Relaxed structures from a DFT study of an adatom of Li on free-standing monolayer 1T-PtSe2

They can include metastable forms and reference structures, such as a clean host or a free molecule. Learned potentials proposed many of the starting structures, and made any amorphous part.

A slab (LiPt25Se50, charge +1), relaxed in HSE06:
76
Lattice="18.4601 0 0 -9.23 15.9869 0 0 0 19" pbc="T T F"
Se 7.38 4.258 7.44
Se 11.084 4.259 7.438
Se 9.233 7.467 7.44
Se 1.855 1.065 7.474
Se 5.524 1.051 7.474
Se 9.232 1.056 7.45
Se 12.942 1.051 7.469
Se 16.617 1.064 7.471
Se 0.004 4.26 7.48
Se 3.676 4.254 7.472
Se 14.791 4.254 7.468
Se -1.837 7.461 7.471
Se 1.843 7.461 7.472
Se 5.534 7.464 7.451
Se 12.932 7.464 7.45
Se -3.685 10.662 7.475
Se 0.003 10.657 7.479
Se 3.691 10.661 7.472
Se 7.385 10.678 7.473
Se 11.082 10.679 7.474
Se -1.846 13.847 7.475
Se 1.851 13.847 7.471
Se 9.235 13.849 7.474
Se -5.536 13.854 7.486
Se 5.544 13.854 7.481
Pt 9.233 3.197 8.742
Pt 7.387 6.393 8.742
Pt 11.078 6.393 8.741
Pt 3.705 0.008 8.792
Pt 7.389 -0.001 8.765
Pt 11.077 -0.001 8.762
Pt 14.762 0.008 8.786
Pt 1.862 3.199 8.788
Pt 5.546 3.199 8.757
Pt 12.92 3.199 8.753
Pt 16.605 3.199 8.785
Pt -3.691 6.395 8.762
Pt 0.003 6.395 8.78
Pt 3.696 6.395 8.764
Pt -5.535 9.589 8.765
Pt -1.843 9.591 8.778
Pt 1.849 9.591 8.777
Pt 5.541 9.589 8.764
Pt 9.233 9.586 8.758
Pt -3.687 12.787 8.785
Pt 0.003 12.788 8.778
Pt 3.694 12.788 8.781
Pt 7.391 12.775 8.789
Pt 11.076 12.775 8.793
Pt -9.226 15.985 8.765
Se 9.233 5.328 10.042
Se 0.002 2.137 10.094
Se 3.712 2.141 10.087
Se 7.394 2.14 10.056
Se 11.073 2.14 10.053
Se 14.753 2.141 10.081
Se -1.853 5.332 10.079
Se 1.857 5.334 10.082
Se 5.552 5.329 10.055
Se 12.914 5.328 10.053
Se -3.697 8.519 10.067
Se 0.003 8.524 10.081
Se 3.703 8.52 10.067
Se 7.392 8.515 10.056
Se 11.074 8.514 10.056
Se -5.534 11.71 10.086
Se -1.842 11.722 10.084
Se 1.85 11.723 10.082
Se 5.54 11.712 10.082
Se 9.232 11.702 10.087
Se -7.374 14.916 10.1
Se -3.678 14.925 10.086
Se 0.004 14.93 10.067
Se 3.686 14.926 10.08
Se 7.38 14.917 10.095
Li 0.001 0 11.562

A slab (LiPt25Se50, net moment 1 μB), relaxed in HSE06:
76
Lattice="18.4601 0 0 -9.23 15.9869 0 0 0 19" pbc="T T F"
Se 16.466 1.152 7.503
Se 5.523 1.053 7.631
Se 9.23 1.069 7.59
Se 12.916 1.063 7.595
Se 3.685 4.248 7.62
Se 0.004 4.254 7.609
Se 7.375 4.26 7.599
Se 11.068 4.268 7.584
Se 14.768 4.27 7.595
Se -1.843 7.46 7.607
Se 1.849 7.456 7.603
Se 5.539 7.461 7.598
Se 9.229 7.471 7.599
Se 12.92 7.46 7.59
Se -3.686 10.662 7.628
Se 0.005 10.655 7.611
Se 3.698 10.658 7.603
Se 7.394 10.672 7.62
Se 11.08 10.678 7.63
Se -1.846 13.848 7.629
Se 1.848 13.854 7.607
Se 5.549 13.857 7.609
Se 1.881 1.032 7.654
Se 9.277 13.842 7.654
Se -5.528 13.85 7.673
Pt 11.071 0.001 8.902
Pt 14.746 0.019 8.899
Pt 18.453 0.005 8.875
Pt 1.858 3.19 8.924
Pt 5.541 3.195 8.917
Pt 9.227 3.199 8.895
Pt 12.911 3.204 8.886
Pt 16.586 3.208 8.899
Pt -3.695 6.4 8.902
Pt 0.003 6.39 8.907
Pt 3.695 6.392 8.905
Pt 7.385 6.395 8.899
Pt 11.073 6.397 8.895
Pt -5.529 9.585 8.917
Pt -1.837 9.588 8.917
Pt 1.853 9.589 8.907
Pt 5.543 9.591 8.905
Pt 9.234 9.591 8.917
Pt 0.009 12.785 8.917
Pt 3.698 12.79 8.907
Pt 7.397 12.784 8.925
Pt -1.835 15.984 8.917
Pt -7.364 12.77 8.978
Pt -3.677 12.781 8.951
Pt -5.511 15.979 8.978
Se -0.024 2.14 10.192
Se 3.701 2.142 10.241
Se 7.395 2.134 10.21
Se 11.072 2.138 10.194
Se 14.746 2.145 10.196
Se -1.848 5.339 10.216
Se 1.85 5.334 10.214
Se 5.545 5.332 10.209
Se 9.23 5.33 10.2
Se 12.915 5.33 10.194
Se -3.685 8.522 10.218
Se 0.011 8.519 10.211
Se 3.7 8.522 10.205
Se 7.385 8.52 10.209
Se 11.08 8.517 10.21
Se -1.822 11.71 10.233
Se 1.858 11.718 10.211
Se 5.536 11.718 10.215
Se 9.226 11.711 10.241
Se 0.008 14.918 10.218
Se 3.683 14.918 10.216
Se 7.365 14.938 10.192
Se -5.51 11.69 10.257
Se -3.648 14.915 10.257
Se -7.141 14.781 10.443
Li -9.11 15.918 11.497

A slab (LiPt25Se50, charge -1), relaxed in HSE06:
76
Lattice="18.4601 0 0 -9.23 15.9869 0 0 0 19" pbc="T T F"
Se 16.19 1.311 7.513
Se 9.218 1.084 7.834
Se 12.863 1.078 7.795
Se 0.007 4.251 7.814
Se 11.03 4.29 7.823
Se 14.728 4.308 7.795
Se -1.855 7.464 7.838
Se 1.857 7.452 7.833
Se 12.9 7.462 7.834
Se 0.007 10.654 7.846
Se 3.705 10.653 7.833
Se 1.838 13.861 7.838
Se 5.552 13.855 7.814
Se 1.913 0.982 7.95
Se 5.512 1.051 7.911
Se 3.696 4.242 7.877
Se 7.357 4.264 7.871
Se 5.54 7.459 7.856
Se 9.216 7.483 7.871
Se -3.687 10.667 7.9
Se 7.404 10.666 7.877
Se 11.076 10.688 7.911
Se -1.851 13.847 7.9
Se 9.336 13.84 7.95
Se -5.513 13.841 8
Pt 18.416 0.026 9.035
Pt 11.057 0.006 9.137
Pt 14.712 0.04 9.062
Pt 12.889 3.216 9.092
Pt 16.551 3.226 9.062
Pt 0 6.384 9.123
Pt 14.754 6.408 9.137
Pt 1.857 9.586 9.137
Pt 3.702 12.795 9.123
Pt 1.845 3.174 9.155
Pt 5.53 3.192 9.196
Pt 9.214 3.205 9.153
Pt 3.69 6.389 9.154
Pt 7.375 6.4 9.169
Pt 11.062 6.405 9.152
Pt -5.525 9.581 9.183
Pt -1.83 9.582 9.163
Pt 5.543 9.597 9.154
Pt 9.231 9.602 9.196
Pt -3.658 12.77 9.249
Pt 0.017 12.781 9.163
Pt 7.404 12.803 9.155
Pt -1.83 15.981 9.183
Pt -7.327 12.761 9.313
Pt -5.484 15.952 9.313
Se -0.077 2.12 10.336
Se 7.356 14.994 10.336
Se 11.073 2.139 10.426
Se 14.733 2.152 10.364
Se -1.846 5.337 10.435
Se 1.831 5.329 10.44
Se 12.914 5.328 10.425
Se 0.019 8.508 10.44
Se 3.693 8.526 10.447
Se 1.871 11.717 10.44
Se 5.53 11.737 10.44
Se 3.685 14.917 10.435
Se 3.678 2.148 10.516
Se 7.394 2.128 10.48
Se 5.531 5.337 10.476
Se 9.223 5.333 10.467
Se -3.672 8.527 10.479
Se 7.373 8.529 10.476
Se 11.084 8.52 10.48
Se -1.788 11.69 10.5
Se 9.209 11.728 10.516
Se 0.01 14.903 10.479
Se -5.477 11.655 10.558
Se -3.602 14.903 10.558
Se -6.841 14.608 10.934
Li -8.897 15.795 11.487

A slab (LiPt25Se50, charge +1), relaxed in rev-vdW-DF2:
76
Lattice="18.5935 0 0 -9.2967 16.1024 0 0 0 19" pbc="T T F"
Se 1.859 1.073 7.447
Se 5.561 1.06 7.438
Se 9.297 1.065 7.415
Se 13.032 1.061 7.438
Se 16.734 1.073 7.449
Se 0 4.291 7.45
Se 3.699 4.285 7.438
Se 7.431 4.29 7.404
Se 11.163 4.29 7.404
Se 14.895 4.286 7.439
Se -1.853 7.516 7.437
Se 1.853 7.516 7.436
Se 5.571 7.518 7.414
Se 9.297 7.522 7.404
Se 13.022 7.518 7.415
Se -3.714 10.74 7.437
Se 0 10.735 7.442
Se 3.714 10.741 7.437
Se 7.435 10.756 7.437
Se 11.159 10.757 7.439
Se -1.862 13.949 7.437
Se 1.862 13.949 7.437
Se -5.58 13.956 7.45
Se 5.58 13.957 7.45
Se 9.297 13.955 7.448
Pt 5.583 3.223 8.745
Pt 9.297 3.221 8.73
Pt 13.011 3.223 8.746
Pt 7.438 6.44 8.73
Pt 11.155 6.44 8.73
Pt 9.297 9.656 8.744
Pt 0 0 8.767
Pt 3.729 0.009 8.779
Pt 7.439 0.001 8.752
Pt 11.154 0.001 8.752
Pt 14.864 0.009 8.78
Pt 1.872 3.225 8.78
Pt 16.721 3.225 8.78
Pt -3.72 6.443 8.752
Pt 0 6.443 8.77
Pt 3.72 6.442 8.751
Pt -5.578 9.659 8.752
Pt -1.859 9.662 8.765
Pt 1.859 9.662 8.764
Pt 5.578 9.66 8.751
Pt -3.717 12.881 8.771
Pt 0 12.882 8.765
Pt 3.717 12.881 8.771
Pt 7.44 12.868 8.779
Pt 11.154 12.868 8.781
Se 0 2.162 10.115
Se 3.736 2.157 10.099
Se 7.444 2.156 10.067
Se 11.149 2.156 10.067
Se 14.856 2.157 10.101
Se -1.869 5.376 10.096
Se 1.869 5.376 10.095
Se 5.589 5.369 10.066
Se 9.297 5.368 10.053
Se 13.004 5.369 10.067
Se -3.727 8.584 10.079
Se 0 8.589 10.093
Se 3.727 8.583 10.078
Se 7.442 8.578 10.066
Se 11.151 8.577 10.066
Se -5.575 11.796 10.096
Se -1.859 11.808 10.093
Se 1.858 11.808 10.093
Se 5.575 11.796 10.096
Se 9.296 11.787 10.1
Se -7.424 15.022 10.115
Se -3.707 15.033 10.095
Se 0 15.038 10.079
Se 3.707 15.033 10.096
Se 7.424 15.021 10.115
Li 9.276 16.092 11.596

A slab (LiPt25Se50, net moment 1 μB), relaxed in rev-vdW-DF2:
76
Lattice="18.5935 0 0 -9.2967 16.1024 0 0 0 19" pbc="T T F"
Se 9.299 1.064 7.44
Se 7.45 4.298 7.426
Se 11.149 4.298 7.427
Se 5.573 7.517 7.44
Se 9.299 7.502 7.426
Se 13.025 7.517 7.441
Se 1.867 1.076 7.488
Se 5.577 1.062 7.456
Se 13.022 1.062 7.457
Se 16.73 1.076 7.49
Se 0.002 4.291 7.494
Se 3.711 4.295 7.456
Se 14.888 4.294 7.458
Se -1.847 7.515 7.472
Se 1.851 7.515 7.472
Se -3.71 10.741 7.472
Se 0.002 10.734 7.477
Se 3.714 10.742 7.471
Se 7.433 10.741 7.455
Se 11.165 10.741 7.456
Se -1.861 13.945 7.471
Se 1.865 13.945 7.472
Se 9.299 13.948 7.488
Se -5.577 13.955 7.492
Se 5.581 13.955 7.493
Pt 3.742 0.015 8.812
Pt 7.44 -0.001 8.781
Pt 11.158 -0.001 8.782
Pt 14.856 0.015 8.814
Pt 1.887 3.229 8.812
Pt 5.58 3.219 8.769
Pt 9.299 3.218 8.757
Pt 13.018 3.219 8.771
Pt 16.712 3.229 8.814
Pt -3.717 6.44 8.783
Pt 0.002 6.442 8.809
Pt 3.721 6.44 8.781
Pt 7.439 6.44 8.757
Pt 11.159 6.44 8.757
Pt -5.576 9.66 8.781
Pt -1.857 9.66 8.8
Pt 1.861 9.66 8.799
Pt 5.58 9.66 8.781
Pt 9.299 9.66 8.769
Pt -3.715 12.88 8.808
Pt 0.002 12.88 8.8
Pt 3.719 12.88 8.809
Pt 7.444 12.854 8.812
Pt 11.154 12.855 8.812
Pt -9.294 16.101 8.797
Se 0.003 2.159 10.146
Se 3.736 2.154 10.137
Se 7.445 2.154 10.09
Se 11.152 2.154 10.091
Se 14.862 2.154 10.139
Se -1.869 5.38 10.135
Se 1.874 5.38 10.133
Se 5.59 5.367 10.09
Se 9.299 5.366 10.077
Se 13.007 5.367 10.091
Se -3.725 8.582 10.111
Se 0.002 8.591 10.13
Se 3.729 8.582 10.11
Se 7.444 8.578 10.09
Se 11.154 8.578 10.09
Se -5.57 11.79 10.133
Se -1.854 11.806 10.129
Se 1.858 11.805 10.13
Se 5.575 11.79 10.133
Se 9.299 11.79 10.136
Se -7.423 15.02 10.146
Se -3.699 15.031 10.133
Se 0.002 15.037 10.11
Se 3.703 15.031 10.134
Se 7.428 15.02 10.145
Li -9.294 16.1 11.574

A slab (LiPt25Se50, charge -1), relaxed in rev-vdW-DF2:
76
Lattice="18.5935 0 0 -9.2967 16.1024 0 0 0 19" pbc="T T F"
Se 16.393 1.271 7.499
Se 9.286 1.092 7.75
Se 12.977 1.085 7.725
Se 0.006 4.28 7.748
Se 11.121 4.314 7.745
Se 14.846 4.321 7.725
Se 12.994 7.515 7.75
Se 5.593 13.957 7.748
Se 5.548 1.056 7.829
Se 3.717 4.273 7.799
Se 7.411 4.294 7.787
Se -1.868 7.52 7.763
Se 1.867 7.507 7.759
Se 5.578 7.515 7.775
Se 9.284 7.537 7.787
Se -3.716 10.744 7.821
Se 0.005 10.732 7.77
Se 3.729 10.732 7.759
Se 7.455 10.747 7.799
Se 11.156 10.769 7.828
Se -1.866 13.949 7.821
Se 1.851 13.96 7.763
Se 1.907 0.995 7.873
Se -5.557 13.943 7.905
Se 9.389 13.954 7.873
Pt 14.833 0.032 9.034
Pt 18.538 0.032 9
Pt 12.989 3.236 9.045
Pt 16.686 3.241 9.034
Pt 11.134 0.005 9.081
Pt 1.861 3.201 9.108
Pt 5.571 3.214 9.135
Pt 9.283 3.227 9.092
Pt -0.001 6.431 9.075
Pt 3.717 6.436 9.099
Pt 7.43 6.445 9.107
Pt 11.143 6.45 9.092
Pt 14.859 6.457 9.081
Pt -5.566 9.65 9.126
Pt -1.846 9.653 9.109
Pt 1.868 9.657 9.087
Pt 5.582 9.666 9.099
Pt 9.298 9.671 9.135
Pt 0.014 12.875 9.109
Pt 3.726 12.888 9.074
Pt 7.455 12.89 9.108
Pt -1.844 16.098 9.126
Pt -7.391 12.859 9.243
Pt -3.691 12.866 9.187
Pt -5.535 16.074 9.243
Se -0.064 2.143 10.337
Se 7.409 15.086 10.337
Se 7.447 2.145 10.442
Se 11.15 2.153 10.392
Se 14.844 2.165 10.356
Se -1.864 5.372 10.406
Se 1.847 5.37 10.415
Se 5.573 5.375 10.44
Se 9.29 5.371 10.428
Se 13.007 5.37 10.392
Se -3.701 8.591 10.45
Se 0.015 8.572 10.411
Se 3.721 8.587 10.417
Se 7.428 8.588 10.44
Se 11.163 8.58 10.442
Se 1.881 11.803 10.411
Se 5.57 11.818 10.415
Se 0.007 15.012 10.45
Se 3.713 15.03 10.406
Se 3.708 2.161 10.483
Se -5.527 11.756 10.523
Se -1.809 11.78 10.467
Se 9.279 11.81 10.483
Se -3.648 15.011 10.523
Se -6.93 14.736 10.873
Li -8.993 15.927 11.501
